Relaxed surfaces of P4Li24CuZn7 (P3m1)

Miller indices refer to the conventional cell with roughly a = 8.5 Å, c = 8.0 Å. A slab's termination, or an adsorbate's site, needn't be the most stable one. Unless it was free, the lattice is the bulk crystal's, which may come from another functional.

A (0001) slab (2 Cu, 48 Li, 8 P and 14 Zn atoms), relaxed in r2SCAN with the first 33 atoms held:
72
Lattice="8.523 0 0 -4.2615 7.3812 0 0 0 29.8948" pbc="T T F"
Li 0 2.435 11.825
Li 4.262 2.46 11.822
Li -2.153 6.164 11.825
Li 2.153 6.164 11.825
Li 2.136 1.233 12.504
Li 6.387 1.233 12.504
Li 0 4.921 12.476
Li 4.262 4.915 12.504
P 0 0 13.448
P -2.125 3.694 13.38
P 2.125 3.694 13.38
P 0 7.375 13.38
Li 0 2.439 14.339
Li 4.262 2.46 14.32
Li -2.149 6.162 14.339
Li 2.149 6.162 14.339
Li 0 4.921 14.862
Li 2.082 1.202 15.033
Li 6.441 1.202 15.033
Li 4.262 4.977 15.033
Cu 0 0 15.968
Li 4.262 0.012 15.999
Li 2.141 3.685 15.999
Li 6.382 3.685 15.999
Zn 0 2.337 17.075
Zn 4.262 2.46 17.114
Zn -2.238 6.213 17.075
Zn 2.238 6.213 17.075
Li 0 4.921 17.507
Zn 2.149 1.241 17.642
Zn 6.374 1.241 17.642
Zn 4.262 4.9 17.642
Li 0 0 18.649
Li 1.699 0.981 7.166
Li 6.824 0.981 7.166
Li 4.262 5.419 7.166
Li -2.107 3.704 8.127
Li 2.107 3.704 8.127
Li 0 7.353 8.127
Cu 0 0 8.641
Zn 4.262 2.46 9.106
Zn 0 2.369 9.156
Zn -2.21 6.197 9.156
Zn 2.21 6.197 9.156
Li 0 4.921 9.412
Zn 2.161 1.248 9.69
Zn 6.362 1.248 9.69
Zn 4.262 4.886 9.69
Li 4.262 0.021 10.757
Li 2.149 3.68 10.757
Li 6.374 3.68 10.757
Li 0 0 10.96
Li 4.262 0.051 18.796
Li 2.175 3.665 18.796
Li 6.348 3.665 18.796
Li 0 2.324 19.868
Li 4.262 2.46 19.921
Li -2.249 6.219 19.868
Li 2.249 6.219 19.868
Li 0 4.921 20.294
Li 2.157 1.246 20.984
Li 6.366 1.246 20.984
Li 4.262 4.89 20.984
P 0 0 21.208
P -2.05 3.737 21.388
P 2.05 3.737 21.388
P 0 7.288 21.388
Li 0 2.261 22.321
Li -2.304 6.251 22.321
Li 2.304 6.251 22.321
Li 4.262 2.46 22.444
Li 0 4.921 22.526

A (0001) slab (2 Cu, 48 Li, 8 P and 14 Zn atoms), relaxed in r2SCAN with the first 32 atoms held:
72
Lattice="8.523 0 0 -4.2615 7.3812 0 0 0 29.414" pbc="T T F"
Zn 0 2.337 11.669
Zn 4.262 2.46 11.708
Zn -2.238 6.213 11.669
Zn 2.238 6.213 11.669
Li 0 4.921 12.102
Zn 2.149 1.241 12.236
Zn 6.374 1.241 12.236
Zn 4.262 4.9 12.236
Li 0 0 13.243
Li 4.262 0.027 13.303
Li 2.154 3.677 13.303
Li 6.369 3.677 13.303
Li 0 2.435 14.381
Li 4.262 2.46 14.378
Li -2.153 6.164 14.381
Li 2.153 6.164 14.381
Li 0 4.921 15.033
Li 2.136 1.233 15.06
Li 6.387 1.233 15.06
Li 4.262 4.915 15.06
P -2.125 3.694 15.936
P 2.125 3.694 15.936
P 0 7.375 15.936
P 0 0 16.004
Li 0 2.439 16.896
Li 4.262 2.46 16.877
Li -2.149 6.162 16.896
Li 2.149 6.162 16.896
Li 0 4.921 17.419
Li 2.082 1.202 17.589
Li 6.441 1.202 17.589
Li 4.262 4.977 17.589
Li 0 4.921 6.852
Li 2.255 1.302 6.985
Li 6.269 1.302 6.985
Li 4.262 4.778 6.985
P -2.127 3.693 8.012
P 2.127 3.693 8.012
P 0 7.377 8.012
P 0 0 8.221
Li 0 2.468 8.282
Li -2.124 6.147 8.282
Li 2.124 6.147 8.282
Li 4.262 2.46 8.492
Li 0 4.921 9.251
Li 2.027 1.17 9.445
Li 6.496 1.17 9.445
Li 4.262 5.041 9.445
Li 4.262 0.032 10.471
Li 2.158 3.675 10.471
Li 6.365 3.675 10.471
Cu 0 0 10.589
Cu 0 0 18.431
Li 4.262 0.017 18.501
Li 2.146 3.682 18.501
Li 6.377 3.682 18.501
Zn 0 2.332 19.601
Zn -2.242 6.215 19.601
Zn 2.242 6.215 19.601
Zn 4.262 2.46 19.663
Zn 2.149 1.241 20.227
Zn 6.374 1.241 20.227
Li 0 4.921 20.155
Zn 4.262 4.9 20.227
Li 0 0 20.883
Li 4.262 0.008 20.984
Li 2.138 3.687 20.984
Li 6.385 3.687 20.984
Li 0 2.406 22.262
Li 4.262 2.46 22.277
Li -2.178 6.178 22.262
Li 2.178 6.178 22.262

A (10-10) slab (2 Cu, 48 Li, 8 P and 14 Zn atoms), relaxed in r2SCAN with the first 30 atoms held:
72
Lattice="7.9625 0 0 0 8.523 0 0 0 28.9023" pbc="T T F"
Li 2.598 0 11.979
Li 5.308 0 11.964
P 7.941 0 11.997
P 0.046 4.262 11.991
Cu 2.567 4.262 11.991
Li 5.247 4.262 11.991
Li 0.938 2.149 13.21
Zn 3.674 2.238 13.159
Li 6.386 2.153 13.208
Zn 3.674 6.285 13.159
Li 0.938 6.374 13.21
Li 6.386 6.37 13.208
Li 1.631 4.262 14.395
Li 1.461 0 14.451
Li 4.106 0 14.451
Li 7.037 0 14.451
Zn 4.241 4.262 14.472
Li 7.065 4.262 14.457
Li 2.598 2.141 15.687
P 7.941 2.125 15.678
Li 5.308 2.154 15.695
Li 2.598 6.382 15.687
Li 5.308 6.369 15.695
P 7.941 6.398 15.678
Li 0.938 0 16.933
Li 6.386 0 16.937
Li 0.919 4.262 16.912
Zn 3.713 4.262 16.912
Li 6.383 4.262 16.912
Zn 3.674 0 17.035
Li 7.724 0 7.109
Li 7.902 4.262 7.18
Zn 4.15 0 7.285
Li 2.415 2.114 8.135
Li 2.415 6.409 8.135
Li 5.418 2.25 8.265
Li 5.418 6.273 8.265
P 7.908 2.153 8.465
P 7.908 6.37 8.465
Li 0.982 0 9.446
Li 6.464 0 9.434
Li 1.049 4.262 9.543
Zn 3.708 0 9.626
Zn 3.755 4.262 9.633
Li 6.584 4.262 9.602
Zn 4.245 2.132 10.731
Li 1.566 2.162 10.744
Li 1.566 6.361 10.744
Zn 4.245 6.391 10.731
Li 7.036 2.11 10.8
Li 7.036 6.413 10.8
Zn 4.207 2.137 18.128
Li 7.017 2.122 18.097
Zn 4.207 6.386 18.128
Li 7.017 6.401 18.097
Li 1.5 2.064 18.4
Li 1.5 6.459 18.4
P 7.917 0 19.303
Li 2.593 4.262 19.325
P 7.885 4.262 19.283
Cu 2.899 0 19.425
Li 5.311 4.262 19.378
Li 5.398 0 19.509
Zn 3.783 2.095 20.549
Zn 3.783 6.428 20.549
Li 6.597 2.26 20.567
Li 6.597 6.263 20.567
Li 1.309 1.355 20.897
Li 1.309 7.168 20.897
Li 1.181 4.262 21.385
Li 3.955 0 22.113
Li 4.103 4.262 22.066

A (02-21) slab (4 Cu, 96 Li, 16 P and 28 Zn atoms), relaxed in r2SCAN with the first 56 atoms held:
144
Lattice="8.523 0 0 -4.2615 17.5525 0 0 0 27.3841" pbc="T T F"
Li 2.112 8.588 11.324
Li 6.411 8.588 11.324
Li 0 17.352 11.307
Li 4.262 17.378 11.295
Li 4.262 11.985 11.531
Zn 2.149 3.326 11.597
Zn 6.374 3.326 11.597
Zn 0 12.115 11.568
P 4.262 7.207 12.021
P -2.136 15.98 12.03
P 2.136 15.98 12.03
P 0 7.266 12.056
Zn 0 2.35 12.353
Zn 4.262 2.334 12.481
Zn -2.024 11.049 12.521
Zn 2.024 11.049 12.521
Li 2.136 5.892 12.778
Li 6.387 5.892 12.778
Li 4.262 14.644 12.763
Li 0 14.672 12.77
Li 2.141 0.808 13.123
Li 6.382 0.808 13.123
Cu 0 9.553 13.116
Li 4.262 9.576 13.139
Li 0 4.77 13.582
Li 4.262 4.757 13.604
Li -2.109 13.53 13.617
Li 2.109 13.53 13.617
Li 2.082 8.199 13.813
Li 6.441 8.199 13.813
Li 4.262 16.809 13.767
Li 0 16.94 13.889
Li 0 11.985 14.243
Li 2.154 3.27 14.256
Li 6.369 3.27 14.256
Li 4.262 12.029 14.293
Li 0 7.05 14.643
Li 4.262 7.024 14.655
Li -2.112 15.812 14.673
Li 2.112 15.812 14.673
Li 0 1.656 14.879
Zn 4.262 1.787 14.917
Zn -2.149 10.55 14.945
Zn 2.149 10.55 14.945
P 2.125 5.651 15.379
P 6.398 5.651 15.379
P 4.262 14.432 15.37
P 0 14.491 15.404
Zn 0 9.575 15.701
Zn 4.262 9.558 15.83
Zn 2.238 0.72 15.869
Zn 6.285 0.72 15.869
Li 0 4.316 16.112
Li 4.262 4.343 16.118
Li -2.136 13.116 16.126
Li 2.136 13.116 16.126
Li -2.129 17.362 7.347
Li 2.129 17.362 7.347
Li 4.262 8.496 7.353
Li 4.262 2.077 7.518
Li 1.883 6.581 7.491
Li 6.64 6.581 7.491
Li -2.533 11.083 7.475
Li 2.533 11.083 7.475
Li 4.262 15.077 7.509
Li 0 15.123 7.58
Li 0 2.185 7.657
Li 4.262 4.846 7.933
Li 0 9.815 7.908
Zn 0 4.878 8.379
Zn -2.129 13.636 8.368
Zn 2.129 13.636 8.368
P 4.262 17.366 8.601
P 2.145 8.784 8.724
P 6.378 8.784 8.724
P 0 17.44 8.675
Zn 0 12.56 8.952
Zn 4.262 12.615 8.968
Zn 2.134 3.86 9.072
Zn 6.389 3.86 9.072
Li 0 7.501 9.264
Li 4.262 7.447 9.546
Li -2.117 16.185 9.499
Li 2.117 16.185 9.499
Li 4.262 9.885 9.724
Li 1.916 1.182 9.764
Li 6.608 1.182 9.764
Li -2.012 11.137 9.892
Li 2.012 11.137 9.892
Li 4.262 2.349 9.954
Cu 0 2.873 10.02
Li 2.104 6.355 10.201
Li 6.419 6.355 10.201
Li 0 15.038 10.217
Li 4.262 15.102 10.182
Li 0 9.654 10.543
Li 4.262 4.836 10.9
Li 0 5.005 11.04
Li -2.112 13.604 10.994
Li 2.112 13.604 10.994
Cu 0 16.729 16.316
Li 2.102 8.046 16.448
Li 6.421 8.046 16.448
Li 4.262 16.745 16.403
Li 4.262 6.679 16.99
Li 0 12.025 17.039
Li 0 6.534 17.17
Li -2.039 15.433 17.189
Li 2.039 15.433 17.189
Li 0 1.603 17.444
Li 4.262 1.587 17.421
Li -2.062 10.468 17.497
Li 2.062 10.468 17.497
Li 4.262 11.785 17.567
Li 2.122 2.967 17.833
Li 6.401 2.967 17.833
Li 4.262 14.279 17.845
Li 2.164 5.462 17.867
Li 6.359 5.462 17.867
Li 0 14.262 18.099
Zn 2.084 0.281 18.438
Zn 6.439 0.281 18.438
Zn 4.262 9.046 18.394
Li 0 8.996 18.573
P -2.14 12.902 18.697
P 2.14 12.902 18.697
P 4.262 4.133 18.767
P 0 4.183 18.772
Zn 0 16.811 18.86
Zn 4.262 16.709 19.091
Zn 2.307 7.842 19.191
Zn 6.216 7.842 19.191
Cu 4.262 6.368 19.359
Li 0 12.189 19.73
Li 0 6.478 19.838
Li -2.039 15.239 19.844
Li 2.039 15.239 19.844
Li 4.262 1.831 19.919
Li 0 1.892 19.922
Li -2.548 10.605 19.925
Li 2.548 10.605 19.925
Li 4.262 13.235 19.993
Li 2.224 4.655 20.136
Li 6.299 4.655 20.136

A (10-11) slab (2 Cu, 48 Li, 8 P and 14 Zn atoms), relaxed in r2SCAN with the first 27 atoms held:
72
Lattice="8.523 0 0 4.2615 10.8574 0 0 0 24.6312" pbc="T T F"
Zn 6.374 9.793 10.222
Zn 10.672 9.793 10.222
Li 4.262 1.321 10.805
Li 8.523 1.336 10.784
P 2.136 3.317 10.939
P 6.387 3.317 10.939
Li 4.262 5.238 11.047
Li 8.523 5.401 11.122
Zn 6.499 7.739 11.604
Zn 10.547 7.739 11.604
Li 8.523 9.688 11.817
Li 4.262 9.75 11.838
Li 2.125 1.002 12.148
Li 6.398 1.002 12.148
Li 4.262 3.167 12.512
Li 8.523 3.168 12.483
Li 2.121 5.232 12.726
Li 6.402 5.232 12.726
Li 4.262 7.178 12.845
Zn 8.523 7.262 12.952
Li 6.414 9.695 13.484
Li 10.632 9.695 13.484
P 8.523 0.801 13.653
P 4.262 0.856 13.694
Li 2.179 2.835 13.89
Li 6.344 2.835 13.89
Zn 8.523 5.217 14.382
Li 4.262 1.357 6.939
Li 4.262 8.053 7.028
Li 8.523 8.097 7.081
Li 2.121 5.045 7.23
Li 6.402 5.045 7.23
Li 6.33 10.355 7.256
Li 10.716 10.355 7.256
Zn 8.523 1.311 7.506
P 4.262 5.966 8.33
P 8.523 6.005 8.377
Li 6.411 7.628 8.627
Li 10.635 7.628 8.627
Zn 4.262 10.138 8.917
Zn 8.523 10.135 8.887
Li 2.164 1.533 9.15
Li 6.359 1.533 9.15
Li 4.262 3.585 9.157
Li 8.523 3.6 9.195
Li 6.41 5.496 9.763
Li 10.636 5.496 9.763
Cu 8.523 7.753 10.04
Li 4.262 7.736 10.077
Zn 4.262 4.999 14.529
Li 6.429 7.246 14.524
Li 10.617 7.246 14.524
Li 8.523 9.484 14.84
Li 4.262 9.628 14.96
Li 2.168 0.546 15.396
Li 6.355 0.546 15.396
Cu 4.262 2.437 15.412
Li 8.523 2.537 15.476
Zn 2.05 4.956 15.803
Zn 6.473 4.956 15.803
Li 4.262 7.368 16.02
Li 8.523 7.436 16.103
P 6.384 9.043 16.278
P 10.662 9.043 16.278
Zn 2.369 2.751 16.872
Zn 6.154 2.751 16.872
Li 8.523 10.449 17.22
Li 4.262 4.534 17.336
Li 8.523 4.331 17.469
Li 4.262 9.892 17.459
Li 6.353 6.948 17.612
Li 10.693 6.948 17.612

A (0001) slab (1 Cu, 24 Li, 4 P and 7 Zn atoms), relaxed in RPBE with the first 13 atoms held:
36
Lattice="8.6881 0 0 -4.344 7.5241 0 0 0 21.5466" pbc="T T F"
Li 0 5.016 9.518
Li 2.135 1.233 9.705
Li 6.553 1.233 9.705
Li 4.344 5.059 9.705
Cu 0 0 10.563
Li 4.344 0.004 10.627
Li 2.175 3.76 10.627
Li 6.513 3.76 10.627
Zn 0 2.406 11.708
Zn 4.344 2.508 11.724
Zn -2.26 6.321 11.708
Zn 2.26 6.321 11.708
Li 0 5.016 12.213
Li 0 5.016 7.066
Li 2.259 1.304 7.176
Li 6.429 1.304 7.176
Li 4.344 4.916 7.176
P 0 0 8.248
P -2.17 3.763 8.156
P 2.17 3.763 8.156
P 0 7.522 8.156
Li 0 2.515 8.468
Li -2.166 6.267 8.468
Li 2.166 6.267 8.468
Li 4.344 2.508 8.573
Zn 2.203 1.272 12.539
Zn 6.485 1.272 12.539
Zn 4.344 4.981 12.539
Li 0 0 13.083
Li -2.094 3.807 13.226
Li 2.094 3.807 13.226
Li 0 7.434 13.226
Li 4.344 2.508 14.37
Li 0 2.352 14.46
Li -2.307 6.348 14.46
Li 2.307 6.348 14.46

A (0001) slab (1 Cu, 24 Li, 4 P and 7 Zn atoms), relaxed in RPBE with the first 20 atoms held:
36
Lattice="8.6881 0 0 -4.344 7.5241 0 0 0 21.5466" pbc="T T F"
Li 0 5.016 5.816
Li 2.259 1.304 5.926
Li 6.429 1.304 5.926
Li 4.344 4.916 5.926
P -2.17 3.763 6.906
P 2.17 3.763 6.906
P 0 7.522 6.906
P 0 0 6.998
Li 0 2.515 7.218
Li -2.166 6.267 7.218
Li 2.166 6.267 7.218
Li 4.344 2.508 7.323
Li 0 5.016 8.268
Li 2.135 1.233 8.455
Li 6.553 1.233 8.455
Li 4.344 5.059 8.455
Cu 0 0 9.313
Li 4.344 0.004 9.377
Li 2.175 3.76 9.377
Li 6.513 3.76 9.377
Zn 0 2.4 10.509
Zn -2.266 6.324 10.509
Zn 2.266 6.324 10.509
Zn 4.344 2.508 10.586
Li 0 5.016 11.143
Zn 2.196 1.268 11.317
Zn 6.492 1.268 11.317
Zn 4.344 4.988 11.317
Li 0 0 11.866
Li -2.132 3.785 12.001
Li 2.132 3.785 12.001
Li 0 7.478 12.001
Li 0 2.379 13.244
Li 4.344 2.508 13.229
Li -2.284 6.335 13.244
Li 2.284 6.335 13.244

A (0001) slab (1 Cu, 24 Li, 4 P and 7 Zn atoms), relaxed in RPBE with the first 20 atoms held:
36
Lattice="8.6881 0 0 -4.344 7.5241 0 0 0 21.5466" pbc="T T F"
Li 0 2.352 5.837
Li -2.307 6.348 5.837
Li 2.307 6.348 5.837
Li 4.344 2.508 5.927
Li -2.094 3.807 7.07
Li 2.094 3.807 7.07
Li 0 7.434 7.07
Li 0 0 7.213
Zn 2.203 1.272 7.757
Zn 6.485 1.272 7.757
Zn 4.344 4.981 7.757
Li 0 5.016 8.084
Zn 0 2.406 8.589
Zn 4.344 2.508 8.573
Zn -2.26 6.321 8.589
Zn 2.26 6.321 8.589
Cu 0 0 9.733
Li 4.344 0.004 9.669
Li 2.175 3.76 9.669
Li 6.513 3.76 9.669
Li 2.125 1.227 10.648
Li 6.563 1.227 10.648
Li 4.344 5.07 10.648
Li 0 5.016 10.842
Li 4.344 2.508 11.736
Li 0 2.515 11.86
Li -2.166 6.267 11.86
Li 2.166 6.267 11.86
P 0 0 12.06
P -2.171 3.763 12.163
P 2.171 3.763 12.163
P 0 7.523 12.163
Li 2.268 1.309 13.157
Li 6.42 1.309 13.157
Li 4.344 4.905 13.157
Li 0 5.016 13.275

A (0001) slab with N added as an adsorbate (1 Cu, 24 Li, 1 N, 4 P and 7 Zn atoms), relaxed in RPBE with the first 20 atoms held:
37
Lattice="8.6881 0 0 -4.344 7.5241 0 0 0 21.5466" pbc="T T F"
Li 0 5.016 5.816
Li 2.259 1.304 5.926
Li 6.429 1.304 5.926
Li 4.344 4.916 5.926
P -2.17 3.763 6.906
P 2.17 3.763 6.906
P 0 7.522 6.906
P 0 0 6.998
Li 0 2.515 7.218
Li -2.166 6.267 7.218
Li 2.166 6.267 7.218
Li 4.344 2.508 7.323
Li 0 5.016 8.268
Li 2.135 1.233 8.455
Li 6.553 1.233 8.455
Li 4.344 5.059 8.455
Cu 0 0 9.313
Li 4.344 0.004 9.377
Li 2.175 3.76 9.377
Li 6.513 3.76 9.377
Zn -0.072 2.381 10.447
Zn 2.246 6.396 10.447
Zn 4.35 2.505 10.532
Zn -2.304 6.346 10.671
Li 0.009 5.011 11.17
Zn 2.15 1.413 11.27
Zn 4.195 4.955 11.27
Zn 6.4 1.321 11.385
Li 8.65 0.022 11.775
Li 2.114 3.795 12.118
Li -2.114 4.036 12.157
Li -0.209 7.337 12.157
N -1.297 5.765 12.311
Li 4.355 2.502 13.149
Li -0.109 2.164 13.223
Li 2.416 6.537 13.223
Li -2.552 6.49 13.484

A (0001) slab with N added as an adsorbate (1 Cu, 24 Li, 1 N, 4 P and 7 Zn atoms), relaxed in RPBE with the first 20 atoms held:
37
Lattice="8.6881 0 0 -4.344 7.5241 0 0 0 21.5466" pbc="T T F"
Li 0 5.016 5.816
Li 2.259 1.304 5.926
Li 6.429 1.304 5.926
Li 4.344 4.916 5.926
P -2.17 3.763 6.906
P 2.17 3.763 6.906
P 0 7.522 6.906
P 0 0 6.998
Li 0 2.515 7.218
Li -2.166 6.267 7.218
Li 2.166 6.267 7.218
Li 4.344 2.508 7.323
Li 0 5.016 8.268
Li 2.135 1.233 8.455
Li 6.553 1.233 8.455
Li 4.344 5.059 8.455
Cu 0 0 9.313
Li 4.344 0.004 9.377
Li 2.175 3.76 9.377
Li 6.513 3.76 9.377
Zn -0.002 2.288 10.511
Zn 4.343 2.507 10.481
Zn -2.365 6.379 10.512
Zn 2.363 6.38 10.51
Li 0 5.022 11.018
Zn 2.242 1.295 11.328
Zn 6.442 1.295 11.328
Zn 4.342 4.929 11.328
Li -1.855 3.943 12.041
Li 1.85 3.942 12.049
Li -0.004 7.165 12.05
Li 4.343 7.523 12.221
N 0.002 5.016 12.968
Li 4.343 2.507 13.059
Li -0.005 3.182 13.517
Li -1.592 5.929 13.51
Li 1.593 5.937 13.504

A (0001) slab (1 Cu, 24 Li, 4 P and 7 Zn atoms), relaxed in RPBE with the first 20 atoms held:
36
Lattice="8.6881 0 0 -4.344 7.5241 0 0 0 21.5466" pbc="T T F"
Li 0 5.016 5.816
Li 2.259 1.304 5.926
Li 6.429 1.304 5.926
Li 4.344 4.916 5.926
P -2.17 3.763 6.906
P 2.17 3.763 6.906
P 0 7.522 6.906
P 0 0 6.998
Li 0 2.515 7.218
Li -2.166 6.267 7.218
Li 2.166 6.267 7.218
Li 4.344 2.508 7.323
Li 0 5.016 8.268
Li 2.135 1.233 8.455
Li 6.553 1.233 8.455
Li 4.344 5.059 8.455
Cu 0 0 9.313
Li 4.344 0.004 9.377
Li 2.175 3.76 9.377
Li 6.513 3.76 9.377
Zn -0.005 2.377 10.516
Zn -2.28 6.332 10.51
Zn 2.283 6.34 10.516
Zn 4.342 2.509 10.568
Li 0.013 5.009 11.113
Zn 2.217 1.28 11.36
Zn 6.463 1.285 11.389
Zn 4.344 4.964 11.36
Li -4.339 7.521 11.839
Li -2.093 3.825 12.047
Li -0.015 7.424 12.047
Li 2.107 3.8 12.068
Li 4.364 2.496 13.221
Li -0.012 2.265 13.297
Li -2.387 6.394 13.303
Li 2.377 6.402 13.297
